Relaxed point defects in Rb2KInSb2 (Ibam)

Each is one defect in a periodic cell, named by the atoms that it adds and removes. Nearby atoms may have rearranged, and its site needn't be the most stable one. Unless it was free, the lattice is the bulk crystal's, which may come from another functional.

One Sb vacancy (In8K8Rb16Sb15, charge +1), relaxed in r2SCAN:
47
Lattice="0 -8.142 7.5594 0 -8.142 -7.5594 16.1644 0 0" pbc="T T T"
In 16.135 -8.17 -5.957
K 8.112 -8.151 -5.647
Rb 13.338 -9.996 -3.862
Sb 1.59 -9.665 -3.948
Sb 14.678 -6.558 -3.949
Sb 9.656 -10.625 -3.773
Rb 5.317 -10.335 -3.799
Rb 10.887 -5.924 -3.778
Sb 6.491 -5.67 -3.788
Rb 2.836 -6.236 -3.522
In 0.018 -8.128 -1.988
K 0.147 -12.196 -1.907
In 8.076 -12.19 -1.896
K 8.06 -8.158 -1.888
In 8.079 -4.08 -1.901
K 16.064 -4.073 -1.902
Rb 13.202 -14.522 -0.004
Rb 5.47 -14.139 -0.005
Sb 9.606 -13.797 0.004
Sb 6.447 -10.63 -0.002
Rb 10.934 -10.375 0.005
Rb 2.85 -9.79 0.001
Sb 14.756 -9.742 -0.001
Sb 1.504 -6.504 -0.006
Rb 13.371 -6.288 0.004
Rb 5.352 -5.931 -0.006
Sb 9.628 -5.692 0.003
Sb 6.51 -2.461 -0.002
Rb 10.73 -2.234 0.005
Rb 2.821 -1.997 -0.005
Sb 14.355 -1.767 0.001
K 0.138 -12.19 1.909
In 8.069 -12.189 1.898
K 8.056 -8.157 1.889
In 8.071 -4.081 1.902
K 16.067 -4.075 1.897
In 0.021 -8.127 1.983
Rb 2.842 -6.237 3.512
Sb 9.656 -10.623 3.77
Rb 5.316 -10.333 3.804
Rb 10.886 -5.924 3.773
Sb 6.492 -5.671 3.797
Rb 13.339 -9.985 3.865
Sb 1.588 -9.662 3.945
Sb 14.681 -6.554 3.941
K 8.116 -8.151 5.65
In 16.144 -8.156 5.96

One In vacancy (In7K8Rb16Sb16, charge -3), relaxed in r2SCAN:
47
Lattice="0 -8.142 7.5594 0 -8.142 -7.5594 16.1644 0 0" pbc="T T T"
K 8.087 -8.142 -5.67
Rb 13.698 -9.765 -4.131
Rb 2.467 -6.518 -4.133
Sb 9.717 -10.61 -3.805
Sb 6.453 -5.675 -3.8
Rb 5.254 -10.385 -3.687
Rb 10.919 -5.9 -3.69
Sb 1.715 -9.96 -3.559
Sb 14.458 -6.322 -3.567
In 0.002 -8.14 -2.008
In 8.143 -12.212 -1.894
K 15.959 -12.209 -1.896
K 8.088 -8.143 -1.913
K 0.21 -4.071 -1.896
In 8.035 -4.072 -1.894
Sb 1.714 -14.455 -0.237
Sb 14.459 -1.823 -0.227
Rb 5.253 -14.045 -0.102
Rb 10.985 -10.363 -0.069
Rb 5.185 -5.922 -0.079
Rb 10.92 -2.241 -0.099
Sb 9.71 -13.815 0.021
Sb 6.552 -10.612 -0.01
Rb 2.687 -10.177 0.003
Sb 14.551 -9.681 0.006
Sb 1.619 -6.599 0
Rb 13.488 -6.104 0.002
Sb 9.62 -5.673 -0.005
Sb 6.46 -2.468 0.016
Rb 13.694 -14.665 0.33
Rb 2.465 -1.613 0.334
In 8.081 -12.223 1.89
K 16.161 -12.214 1.881
In 0.005 -8.14 1.884
K 8.083 -8.142 1.887
K 0.002 -4.069 1.884
In 8.084 -4.061 1.889
Sb 9.619 -10.608 3.779
Rb 5.187 -10.366 3.85
Rb 13.482 -10.174 3.762
Sb 1.615 -9.685 3.767
Sb 14.553 -6.597 3.764
Rb 2.695 -6.108 3.762
Rb 10.982 -5.917 3.841
Sb 6.553 -5.674 3.784
K 8.088 -8.142 5.687
In 0.002 -8.14 5.776

One In vacancy (In7K8Rb16Sb16, charge -2, atomic moments summing to 0.4 μB), relaxed in r2SCAN:
47
Lattice="0 -8.142 7.5594 0 -8.142 -7.5594 16.1644 0 0" pbc="T T T"
K 8.086 -8.142 -5.672
Rb 13.642 -9.785 -4.085
Rb 2.523 -6.494 -4.079
Sb 9.717 -10.61 -3.806
Sb 6.451 -5.674 -3.8
Rb 5.273 -10.378 -3.699
Rb 10.9 -5.906 -3.702
Sb 1.652 -9.955 -3.589
Sb 14.521 -6.329 -3.596
In 0.002 -8.138 -1.982
In 8.144 -12.211 -1.888
K 15.9 -12.213 -1.897
K 8.087 -8.142 -1.911
K 0.266 -4.069 -1.897
In 8.032 -4.071 -1.89
Sb 1.654 -14.47 -0.202
Sb 14.519 -1.81 -0.198
Rb 5.276 -14.05 -0.09
Rb 10.943 -10.356 -0.057
Rb 5.225 -5.927 -0.068
Rb 10.898 -2.236 -0.087
Sb 9.718 -13.819 0.02
Sb 6.543 -10.616 -0.012
Rb 2.726 -10.156 0.004
Sb 14.549 -9.666 0.002
Sb 1.624 -6.611 -0.002
Rb 13.453 -6.121 0.002
Sb 9.626 -5.667 -0.008
Sb 6.45 -2.464 0.014
Rb 13.64 -14.643 0.289
Rb 2.526 -1.64 0.285
K -0.001 -12.169 1.882
In 8.081 -12.229 1.884
In 0.007 -8.14 1.886
K 8.082 -8.142 1.886
K 0 -4.113 1.883
In 8.082 -4.054 1.883
Sb 9.622 -10.619 3.78
Rb 5.222 -10.358 3.838
Rb 13.451 -10.159 3.765
Sb 1.628 -9.67 3.769
Sb 14.542 -6.615 3.764
Rb 2.727 -6.127 3.762
Rb 10.947 -5.925 3.828
Sb 6.552 -5.665 3.787
In 0.001 -8.142 5.744
K 8.088 -8.142 5.686

One interstitial Sb atom (In8K8Rb16Sb17, charge +1), relaxed in r2SCAN:
49
Lattice="0 -8.142 7.5594 0 -8.142 -7.5594 16.1644 0 0" pbc="T T T"
In 0.049 -8.158 -5.694
K 8.114 -8.081 -5.69
Rb 5.266 -10.348 -3.867
Rb 13.591 -10.112 -3.865
Sb 9.715 -10.491 -3.839
Sb 1.648 -9.739 -3.812
Sb 14.649 -6.583 -3.79
Rb 2.725 -6.231 -3.845
Sb 6.424 -5.726 -3.747
Rb 11.03 -6.651 -3.217
K 0.037 -12.194 -1.898
In 8.12 -12.008 -1.92
K 7.874 -8.156 -1.862
In 0.086 -8.117 -1.921
K 0.027 -4.066 -1.935
In 8.129 -4.282 -1.827
Rb 10.991 -9.833 -0.412
Rb 5.218 -14.08 -0.127
Sb 14.651 -9.655 -0.058
Sb 6.653 -2.486 -0.05
Sb 1.576 -14.678 -0.033
Sb 9.581 -13.67 0.004
Sb 6.426 -10.583 0.021
Rb 2.734 -10.016 0.002
Sb 1.653 -6.515 -0.024
Rb 10.984 -2.361 0.018
Rb 2.809 -1.852 -0.022
Sb 14.625 -1.62 -0.026
Rb 13.419 -14.481 0.054
Rb 13.58 -6.142 0.063
Rb 5.26 -5.904 0.085
Sb 9.7 -5.801 0.113
In 7.788 -12.234 1.912
K 16.079 -12.195 1.852
In 0.056 -8.1 1.86
K 0.131 -4.06 1.866
In 8.147 -4.069 1.912
Sb 11.211 -12.332 1.965
K 8.079 -8.205 1.956
Rb 13.425 -9.939 3.659
Sb 9.606 -10.788 3.792
Sb 1.578 -9.737 3.754
Sb 14.625 -6.503 3.754
Rb 2.812 -6.276 3.775
Rb 10.991 -5.78 3.778
Rb 5.207 -10.377 3.922
Sb 6.637 -5.644 3.867
In 0.007 -8.136 5.639
K 8.308 -8.15 5.677

One interstitial Sb atom (In8K8Rb16Sb17, charge +3), relaxed in r2SCAN:
49
Lattice="0 -8.142 7.5594 0 -8.142 -7.5594 16.1644 0 0" pbc="T T T"
K 8.095 -8.079 -5.71
In 16.151 -8.138 -5.685
Rb 5.215 -10.424 -3.853
Rb 2.742 -6.212 -3.867
Sb 9.677 -10.49 -3.803
Rb 13.538 -10.153 -3.832
Sb 1.599 -9.702 -3.803
Sb 14.567 -6.585 -3.761
Sb 6.432 -5.693 -3.778
Rb 10.905 -6.691 -3.337
K 0.031 -12.188 -1.887
In 8.116 -11.978 -1.889
In 0.054 -8.154 -1.907
K 7.757 -8.162 -1.863
K 0.029 -4.076 -1.932
In 8.116 -4.327 -1.849
Rb 10.902 -9.69 -0.352
Rb 13.479 -14.502 -0.112
Rb 5.188 -14.116 -0.137
Sb 14.547 -9.676 -0.06
Sb 6.735 -2.469 -0.105
Sb 1.533 -14.656 0.004
Sb 6.416 -10.628 0.041
Rb 2.726 -10.079 0.047
Sb 1.584 -6.577 -0.029
Rb 13.527 -6.125 0.035
Rb 2.812 -1.789 -0.034
Sb 14.645 -1.626 -0.027
Sb 9.783 -13.593 0.124
Rb 5.21 -5.865 0.054
Sb 9.669 -5.816 0.066
Rb 11.019 -2.407 0.052
Sb 11.535 -12.268 1.943
In 7.84 -12.229 1.903
K 15.977 -12.194 1.868
In 16.127 -8.125 1.861
K 0.134 -4.061 1.866
In 8.165 -4.073 1.904
K 8.071 -8.226 1.963
Sb 9.781 -10.861 3.691
Sb 1.53 -9.731 3.743
Rb 11.015 -5.747 3.732
Sb 14.631 -6.478 3.76
Rb 2.811 -6.312 3.776
Rb 5.182 -10.349 3.919
Rb 13.474 -9.889 3.853
Sb 6.736 -5.675 3.906
In 0.016 -8.108 5.646
K 8.533 -8.152 5.674

One interstitial Sb atom (In8K8Rb16Sb17, charge -1), relaxed in r2SCAN:
49
Lattice="0 -8.142 7.5594 0 -8.142 -7.5594 16.1644 0 0" pbc="T T T"
K 8.044 -8.245 -5.755
In 0.193 -8.102 -5.758
Sb 9.654 -10.609 -3.797
Rb 13.413 -10.365 -3.758
Rb 5.327 -10.338 -3.772
Sb 1.708 -9.67 -3.784
Sb 14.555 -7.011 -3.799
Rb 10.412 -6.386 -3.798
Rb 2.831 -6.2 -3.784
Sb 6.512 -5.756 -3.776
Sb 13.215 -4.559 -3.804
K 16.079 -3.998 -2.007
In 8.093 -12.201 -1.89
In 8.05 -4.118 -1.876
K 0.157 -12.054 -1.794
K 8.09 -8.25 -1.808
In 0.184 -8.096 -1.817
Rb 11.182 -2.507 -0.374
Rb 13.318 -6.228 -0.308
Rb 5.368 -14.132 -0.051
Rb 2.804 -1.817 -0.145
Sb 14.735 -1.451 -0.062
Sb 1.717 -14.523 0.005
Sb 9.592 -13.862 -0.037
Sb 6.452 -10.657 0.01
Sb 14.734 -9.594 0.049
Sb 1.704 -6.381 -0.016
Rb 5.363 -5.999 0.029
Sb 9.604 -5.716 0.036
Sb 6.445 -2.524 -0.027
Rb 2.801 -9.955 0.137
Rb 13.328 -14.37 0.271
Rb 11.243 -10.719 0.473
K 0.145 -3.91 1.786
In 8.038 -12.255 1.874
K 8.066 -8.187 1.891
In 0.082 -7.931 1.901
In 8.078 -4.064 1.877
K 16.089 -12.135 1.988
Sb 9.551 -10.655 3.782
Rb 5.306 -10.394 3.781
Sb 1.661 -9.565 3.778
Rb 13.266 -9.352 3.83
Sb 14.741 -6.199 3.777
Rb 2.837 -6.092 3.769
Rb 10.868 -5.901 3.765
Sb 6.526 -5.666 3.777
K 8.052 -8.185 5.66
In 0.088 -7.926 5.652

One interstitial Sb atom (In8K8Rb16Sb17, charge -3), relaxed in r2SCAN:
49
Lattice="0 -8.142 7.5594 0 -8.142 -7.5594 16.1644 0 0" pbc="T T T"
In 15.812 -8.464 -5.606
K 8.011 -8.15 -5.528
Rb 2.644 -6.117 -4.079
Sb 1.556 -9.673 -3.825
Sb 9.6 -10.575 -3.714
Sb 14.376 -6.655 -3.721
Rb 10.834 -5.93 -3.719
Sb 6.464 -5.601 -3.684
Rb 13.284 -10.24 -3.637
Rb 4.973 -10.691 -3.397
K 16.095 -12.184 -1.975
K 8.037 -8.109 -1.851
In 16.106 -8.144 -1.932
In 8.125 -12.162 -1.777
K 0.053 -4.114 -1.849
In 8.06 -4.006 -1.832
Sb 2.829 -13.987 -1.164
Rb 5.218 -5.898 -0.16
Rb 13.21 -14.8 -0.128
Sb 14.445 -9.606 -0.053
Sb 1.608 -6.693 -0.082
Rb 2.687 -1.218 -0.13
Rb 13.366 -6.044 -0.013
Sb 9.588 -5.642 0.034
Sb 9.724 -13.809 0.114
Sb 6.533 -10.514 0.08
Rb 2.604 -10.383 0.051
Rb 10.876 -10.321 0.116
Sb 6.444 -2.42 0.053
Rb 5.835 -14.149 0.229
Rb 10.73 -2.185 0.187
Sb 14.266 -2.063 0.229
Sb 0.586 -14.358 0.49
In 16.086 -8.143 1.909
K 0.236 -4.184 1.937
In 8.007 -4.052 1.947
In 8.125 -12.123 1.994
K 8.124 -8.12 1.95
K 15.372 -11.938 2.146
Rb 3.164 -6.684 3.142
Sb 1.556 -9.888 3.645
Sb 14.384 -6.415 3.585
Rb 10.804 -5.877 3.727
Rb 5.205 -10.327 3.843
Sb 9.718 -10.555 3.903
Sb 6.639 -5.706 3.861
Rb 13.324 -9.811 4.139
In 16.073 -8 5.613
K 8.147 -8.135 5.762

One interstitial Sb atom (In8K8Rb16Sb17, charge +2, atomic moments summing to 0.5 μB), relaxed in r2SCAN:
49
Lattice="0 -8.142 7.5594 0 -8.142 -7.5594 16.1644 0 0" pbc="T T T"
In 0.018 -8.147 -5.684
K 8.092 -8.084 -5.704
Sb 9.69 -10.491 -3.824
Rb 5.235 -10.399 -3.847
Rb 13.573 -10.138 -3.841
Sb 1.615 -9.722 -3.796
Sb 14.609 -6.578 -3.772
Rb 2.729 -6.231 -3.842
Sb 6.423 -5.71 -3.769
Rb 10.963 -6.663 -3.298
K 0.044 -12.197 -1.887
In 8.122 -11.992 -1.903
K 7.81 -8.159 -1.873
In 0.051 -8.134 -1.904
In 8.125 -4.307 -1.852
K 0.038 -4.073 -1.92
Rb 10.952 -9.727 -0.398
Rb 5.2 -14.096 -0.128
Sb 6.701 -2.483 -0.088
Sb 1.561 -14.666 -0.005
Rb 13.458 -14.486 -0.038
Sb 6.417 -10.6 0.021
Rb 2.722 -10.045 0.025
Sb 14.605 -9.68 -0.048
Sb 1.623 -6.548 -0.023
Rb 13.562 -6.139 0.047
Rb 2.81 -1.823 -0.022
Sb 14.634 -1.622 -0.021
Sb 9.677 -13.63 0.058
Rb 5.23 -5.883 0.055
Sb 9.682 -5.811 0.077
Rb 11.01 -2.393 0.05
Sb 11.361 -12.276 1.935
In 7.799 -12.227 1.901
K 16.026 -12.2 1.869
In 0.014 -8.118 1.865
K 0.133 -4.063 1.87
In 8.154 -4.076 1.903
K 8.071 -8.213 1.951
Sb 9.683 -10.821 3.739
Rb 11.011 -5.758 3.737
Rb 13.457 -9.914 3.783
Sb 1.557 -9.738 3.756
Sb 14.632 -6.496 3.762
Rb 2.81 -6.298 3.773
Rb 5.193 -10.355 3.914
Sb 6.693 -5.663 3.889
In 0.021 -8.125 5.652
K 8.431 -8.145 5.676

One interstitial Rb atom (In8K8Rb17Sb16, charge +1), relaxed in r2SCAN:
49
Lattice="0 -8.142 7.5594 0 -8.142 -7.5594 16.1644 0 0" pbc="T T T"
K 8.135 -8.132 -5.776
In 0.097 -8.117 -5.69
Sb 9.644 -10.564 -3.836
Rb 5.362 -10.364 -3.831
Rb 13.414 -9.895 -3.781
Sb 1.646 -9.756 -3.843
Sb 14.734 -6.47 -3.776
Rb 10.901 -6.042 -3.769
Sb 6.618 -5.665 -3.849
Rb 2.916 -6.322 -3.735
K 0.068 -12.281 -2.027
In 8.17 -12.249 -1.935
In 0.112 -8.161 -1.927
K 8.063 -8.163 -1.93
In 8.167 -4.078 -1.939
K 0.086 -4.039 -1.821
Sb 1.636 -14.728 -0.093
Sb 9.836 -13.835 -0.092
Rb 10.916 -10.306 -0.085
Rb 2.916 -9.993 -0.115
Sb 14.732 -9.848 -0.072
Rb 13.424 -6.421 -0.072
Sb 6.544 -2.505 -0.077
Rb 5.323 -14.07 -0.026
Sb 6.619 -10.668 -0.021
Sb 1.648 -6.562 -0.01
Rb 5.363 -5.967 -0.021
Sb 9.653 -5.748 -0.033
Rb 2.871 -1.873 -0.037
Sb 14.575 -1.522 0.025
Rb 13.672 -14.004 0.283
Rb 10.917 -2.485 0.256
K 0.417 -12.234 1.85
In 8.226 -12.243 1.84
In 0.095 -8.199 1.834
In 8.055 -4.087 1.84
K 8.16 -8.202 1.898
K 16.138 -4.083 1.859
Rb 13.703 -10.479 3.441
Rb 10.927 -5.672 3.43
Rb 5.325 -10.398 3.707
Sb 14.576 -6.654 3.671
Rb 2.86 -6.296 3.742
Sb 9.846 -10.655 3.769
Sb 1.636 -9.733 3.794
Sb 6.553 -5.681 3.755
K 8.047 -8.172 5.613
Rb 11.963 -8.159 5.614
In 16.16 -8.156 5.627

One interstitial K atom (In8K9Rb16Sb16, charge +1), relaxed in r2SCAN:
49
Lattice="0 -8.142 7.5594 0 -8.142 -7.5594 16.1644 0 0" pbc="T T T"
K 8.117 -8.068 -5.77
In 0.014 -8.118 -5.676
Sb 14.482 -6.53 -3.856
Sb 9.623 -10.517 -3.833
Rb 5.269 -10.396 -3.845
Rb 13.433 -10.076 -3.843
Sb 1.55 -9.702 -3.751
Rb 2.858 -6.29 -3.782
Sb 6.538 -5.618 -3.84
Rb 10.678 -6.364 -3.489
K 0.035 -4.117 -1.951
In 8.115 -12.165 -1.912
K 7.763 -8.13 -1.911
In 16.094 -8.137 -1.898
In 8.114 -4.098 -1.897
K 0.023 -12.177 -1.842
Rb 13.434 -14.675 -0.275
Rb 10.675 -9.884 -0.314
Sb 9.812 -13.69 -0.054
Sb 1.633 -14.691 0.011
Rb 5.32 -14.071 -0.022
Sb 6.543 -10.639 0.03
Rb 2.854 -9.987 -0.024
Sb 1.556 -6.582 -0.04
Rb 5.268 -5.88 0.037
Sb 9.617 -5.75 0.028
Sb 6.56 -2.454 -0.047
Rb 10.938 -2.332 0.032
Rb 2.828 -1.863 -0.012
Sb 14.702 -1.668 -0.011
Sb 14.484 -9.746 0.055
Rb 13.44 -6.199 0.056
K 0.113 -12.213 1.878
In 8.187 -12.197 1.878
K 12.323 -12.202 1.871
In 0.014 -8.167 1.881
K 0.126 -4.076 1.888
In 8.071 -4.064 1.879
K 8.11 -8.193 1.972
Rb 10.935 -5.801 3.73
Sb 9.816 -10.707 3.809
Rb 5.324 -10.333 3.785
Sb 1.626 -9.74 3.755
Sb 14.694 -6.491 3.781
Rb 2.831 -6.282 3.786
Sb 6.558 -5.675 3.807
Rb 13.444 -9.776 4.049
In 0.12 -8.146 5.666
K 8.265 -8.133 5.662

One interstitial In atom (In9K8Rb16Sb16, charge +3), relaxed in r2SCAN:
49
Lattice="0 -8.142 7.5594 0 -8.142 -7.5594 16.1644 0 0" pbc="T T T"
K 8.168 -7.928 -5.895
In 0.033 -8.275 -5.57
Sb 9.635 -10.443 -4.016
Rb 2.94 -6.276 -3.976
Sb 6.506 -5.501 -3.992
Rb 5.315 -10.441 -3.903
Rb 13.456 -10.264 -3.798
Sb 1.662 -9.855 -3.673
Rb 10.877 -6.196 -3.716
Sb 14.527 -6.763 -3.629
K 7.669 -8.025 -2.109
In 8.203 -11.956 -2.012
In 0.292 -8.031 -2.041
In 8.133 -4.158 -2.01
K 16.101 -12.253 -1.692
K 0.043 -4.236 -1.74
Rb 10.651 -9.31 -0.845
Rb 5.239 -13.984 -0.194
Sb 6.706 -2.393 -0.216
Sb 6.529 -10.529 -0.112
Sb 9.667 -5.707 -0.138
Rb 13.53 -14.597 0.03
Sb 10.012 -13.363 0.032
Rb 11.019 -2.373 0.033
Rb 2.886 -1.842 0.001
Sb 1.557 -14.751 0.131
Rb 2.848 -10.169 0.14
Rb 13.504 -6.411 0.136
Rb 5.181 -5.846 0.052
Sb 14.683 -1.738 0.136
Sb 1.426 -6.853 0.22
Sb 13.998 -10.201 0.422
In 11.724 -11.517 1.515
In 8.061 -12.042 1.773
K 8.163 -8.125 1.825
In 8.139 -4.046 1.751
K 0.099 -4.189 2.016
K 16.05 -12.395 2.12
In 15.967 -8.428 2.101
Sb 9.923 -10.615 3.577
Rb 11.012 -5.749 3.662
Rb 5.269 -10.211 3.819
Sb 6.746 -5.656 3.799
Sb 1.547 -9.898 3.891
Sb 14.634 -6.613 3.926
Rb 2.776 -6.421 3.868
Rb 13.436 -9.969 4.298
K 8.573 -8.037 5.621
In 0.054 -8.238 5.798

One interstitial In atom (In9K8Rb16Sb16, charge +1), relaxed in r2SCAN:
49
Lattice="0 -8.142 7.5594 0 -8.142 -7.5594 16.1644 0 0" pbc="T T T"
K 8.119 -8.079 -5.748
In 16.143 -8.122 -5.651
Sb 9.61 -10.524 -3.804
Rb 5.243 -10.414 -3.818
Rb 13.469 -10.112 -3.831
Sb 1.588 -9.701 -3.771
Sb 14.455 -6.583 -3.78
Rb 2.765 -6.237 -3.808
Sb 6.509 -5.653 -3.828
Rb 10.749 -6.514 -3.426
K 0.017 -12.162 -1.862
In 8.117 -12.128 -1.861
K 7.742 -8.152 -1.878
In 16.116 -8.138 -1.901
In 8.118 -4.164 -1.899
K 0.011 -4.12 -1.937
Rb 10.765 -9.81 -0.337
Rb 13.489 -14.558 -0.199
Sb 6.612 -2.456 -0.075
Sb 1.556 -14.652 0.027
Rb 5.246 -14.08 -0.025
Sb 9.86 -13.67 0.028
Rb 2.766 -10.04 0.011
Sb 14.475 -9.697 -0.019
Sb 1.585 -6.577 -0.032
Rb 13.46 -6.173 0.044
Rb 5.247 -5.876 0.024
Sb 9.616 -5.769 0.035
Rb 10.974 -2.353 0.036
Rb 2.789 -1.826 0.001
Sb 14.675 -1.648 -0.006
Sb 6.505 -10.644 0.07
In 8.114 -12.223 1.895
In 11.911 -12.228 1.912
K 15.936 -12.211 1.884
In 16.146 -8.155 1.856
K 0.131 -4.07 1.883
In 8.085 -4.072 1.887
K 8.13 -8.219 1.98
Sb 1.559 -9.768 3.739
Rb 10.972 -5.79 3.747
Sb 9.864 -10.778 3.766
Rb 5.238 -10.361 3.811
Sb 14.669 -6.488 3.77
Rb 2.8 -6.318 3.761
Sb 6.625 -5.686 3.857
Rb 13.501 -9.862 3.964
In 0.072 -8.137 5.659
K 8.375 -8.148 5.672

One interstitial In atom (In9K8Rb16Sb16, charge +2, atomic moments summing to 0.5 μB), relaxed in r2SCAN:
49
Lattice="0 -8.142 7.5594 0 -8.142 -7.5594 16.1644 0 0" pbc="T T T"
K 8.2 -7.94 -5.886
In 0.023 -8.271 -5.532
Sb 9.634 -10.45 -3.965
Sb 6.526 -5.513 -3.984
Rb 5.292 -10.382 -3.881
Rb 13.429 -10.227 -3.773
Rb 2.833 -6.319 -3.813
Rb 10.87 -6.209 -3.672
Sb 1.607 -9.853 -3.631
Sb 14.527 -6.732 -3.64
K 7.747 -8.027 -2.093
In 8.167 -12.004 -2.003
In 8.17 -4.091 -2.041
In 0.019 -8.237 -1.843
K 0.05 -4.24 -1.788
K 16.123 -12.279 -1.717
Rb 10.599 -9.472 -0.595
Sb 6.693 -2.377 -0.205
Rb 5.231 -13.98 -0.119
Sb 6.539 -10.528 -0.094
Sb 9.635 -5.707 -0.117
Rb 13.522 -14.686 -0.017
Sb 9.995 -13.42 -0.04
Rb 5.235 -5.829 -0.015
Rb 10.995 -2.335 0.019
Rb 2.86 -1.857 0.007
Sb 1.553 -14.753 0.149
Rb 2.826 -10.155 0.108
Sb 1.501 -6.786 0.132
Rb 13.464 -6.289 0.128
Sb 14.704 -1.751 0.119
Sb 14.228 -9.94 0.204
In 12.002 -11.783 1.575
In 8.125 -12.062 1.764
In 8.119 -4.025 1.769
K 8.107 -8.105 1.855
K 15.979 -12.341 2.044
In 16.048 -8.335 2.027
K 0.12 -4.189 2.001
Sb 9.919 -10.604 3.569
Rb 10.995 -5.762 3.684
Rb 5.271 -10.238 3.78
Rb 2.782 -6.402 3.818
Sb 6.667 -5.627 3.779
Sb 1.548 -9.879 3.858
Sb 14.646 -6.6 3.902
Rb 13.481 -9.969 4.212
K 8.491 -8.028 5.598
In 0.073 -8.229 5.779

Sb in place of one Rb atom (In8K8Rb15Sb17, charge +2), relaxed in r2SCAN:
48
Lattice="0 -8.142 7.5594 0 -8.142 -7.5594 16.1644 0 0" pbc="T T T"
K 7.794 -8.143 -5.656
In 15.953 -8.277 -5.512
Rb 2.941 -6.211 -4.1
Sb 1.638 -9.615 -3.886
Sb 14.602 -6.426 -3.868
Rb 10.813 -6.039 -3.75
Sb 9.588 -10.672 -3.654
Rb 5.249 -10.445 -3.683
Rb 13.228 -9.973 -3.558
Sb 6.536 -5.833 -3.539
K 0.041 -12.043 -2.076
In 0.043 -8.032 -1.96
K 0.188 -3.971 -1.99
In 8.24 -12.427 -1.793
K 7.976 -8.358 -1.684
In 8.067 -4.213 -1.715
Sb 5.076 -13.88 -0.756
Sb 2.215 -14.116 -0.381
Sb 14.8 -1.352 -0.195
Rb 13.387 -14.303 -0.085
Rb 2.716 -10.038 -0.071
Sb 14.639 -9.668 -0.078
Sb 1.577 -6.492 -0.097
Rb 5.173 -5.963 -0.057
Sb 6.238 -11.232 0.018
Rb 13.369 -6.258 0.001
Rb 2.942 -1.419 0.023
Sb 9.753 -13.919 0.146
Sb 6.447 -2.641 0.138
Rb 10.906 -2.23 0.059
Rb 10.947 -10.437 0.277
Sb 9.531 -5.859 0.272
K 0.041 -3.952 1.733
K 0.124 -12.134 1.769
In 0.042 -8.063 1.805
In 8.011 -12.495 2.04
K 7.712 -8.354 2.048
In 8.067 -4.048 1.981
Rb 2.797 -6.111 3.446
Sb 1.672 -9.617 3.667
Sb 14.673 -6.429 3.712
Rb 13.42 -9.918 3.776
Rb 10.921 -6.057 3.82
Sb 9.517 -10.709 3.87
Rb 5.245 -10.54 4.011
Sb 6.323 -5.822 4.083
In 0.267 -7.9 5.506
K 7.951 -8.224 5.919

Sb in place of one Rb atom (In8K8Rb15Sb17, charge +4), relaxed in r2SCAN:
48
Lattice="0 -8.142 7.5594 0 -8.142 -7.5594 16.1644 0 0" pbc="T T T"
K 7.835 -8.168 -5.637
In 15.935 -8.255 -5.471
Rb 2.97 -6.192 -4.16
Sb 1.616 -9.588 -3.852
Sb 14.586 -6.415 -3.835
Rb 5.242 -10.409 -3.695
Rb 10.818 -6.039 -3.712
Sb 9.59 -10.657 -3.646
Rb 13.185 -9.943 -3.528
Sb 6.543 -5.832 -3.541
K 0.006 -12.051 -2.077
K 0.221 -3.982 -1.991
In 0.001 -8.03 -1.941
In 8.257 -12.392 -1.78
K 7.975 -8.363 -1.664
In 8.075 -4.244 -1.703
Sb 5.032 -13.793 -0.863
Sb 2.227 -14.11 -0.426
Sb 14.89 -1.306 -0.22
Rb 2.721 -10.057 -0.089
Sb 14.629 -9.694 -0.069
Sb 1.531 -6.507 -0.059
Rb 5.146 -6.006 -0.072
Rb 13.367 -14.305 -0.046
Sb 6.227 -11.247 0.025
Rb 13.327 -6.284 0.011
Rb 10.972 -2.268 0.025
Rb 2.936 -1.432 0.027
Sb 6.44 -2.675 0.138
Sb 9.748 -13.901 0.151
Rb 10.946 -10.42 0.273
Sb 9.535 -5.857 0.277
K 0.115 -12.158 1.779
In 0.021 -8.132 1.811
K 0.009 -3.93 1.752
In 8.026 -12.505 2.045
In 8.115 -4.025 1.976
K 7.728 -8.343 2.052
Rb 2.817 -6.108 3.393
Sb 1.698 -9.625 3.653
Sb 14.691 -6.473 3.707
Rb 13.38 -9.977 3.766
Rb 10.939 -6.036 3.827
Sb 9.479 -10.711 3.89
Rb 5.251 -10.543 3.987
Sb 6.344 -5.782 4.072
In 0.322 -7.884 5.482
K 7.934 -8.205 5.938

Sb in place of one Rb atom (In8K8Rb15Sb17, charge -2), loosely relaxed in r2SCAN:
48
Lattice="0 -8.142 7.5594 0 -8.142 -7.5594 16.1644 0 0" pbc="T T T"
K 7.834 -8.164 -5.719
In 16.088 -8.189 -5.652
Rb 3.068 -6.31 -4.19
Sb 9.703 -10.666 -3.766
Sb 1.641 -9.639 -3.817
Sb 14.589 -6.475 -3.78
Rb 10.861 -6.062 -3.768
Rb 13.398 -10.019 -3.747
Sb 6.681 -5.788 -3.636
Rb 5.155 -10.72 -3.476
In 8.143 -12.404 -1.891
K 0.209 -12.098 -1.911
In 0.061 -8.033 -1.925
In 8.209 -4.157 -1.859
K 0.137 -4.008 -1.916
K 8.087 -8.326 -1.806
Sb 1.2 -14.626 -0.007
Rb 13.489 -14.344 -0.006
Sb 9.792 -13.964 0.001
Sb 3.922 -13.157 -0.016
Sb 6.473 -10.943 -0.003
Rb 10.955 -10.478 0.001
Rb 2.846 -9.778 0.002
Sb 14.674 -9.686 -0.004
Sb 1.592 -6.445 -0.013
Rb 13.481 -6.17 -0.008
Rb 5.269 -5.914 -0.002
Sb 9.821 -5.775 -0.001
Sb 6.607 -2.622 -0.001
Rb 10.788 -2.111 -0.022
Sb 14.496 -1.663 -0.011
Rb 3.186 -1.266 0.008
K 8.082 -8.319 1.813
In 8.136 -12.411 1.887
K 0.22 -12.097 1.895
In 0.068 -8.028 1.909
In 8.21 -4.155 1.855
K 0.137 -4.007 1.892
Rb 5.162 -10.729 3.488
Sb 6.674 -5.774 3.631
Rb 13.398 -10.015 3.718
Sb 9.687 -10.657 3.763
Sb 1.638 -9.635 3.808
Sb 14.592 -6.471 3.762
Rb 10.854 -6.076 3.762
Rb 3.059 -6.302 4.176
In 16.084 -8.186 5.638
K 7.772 -8.123 5.755
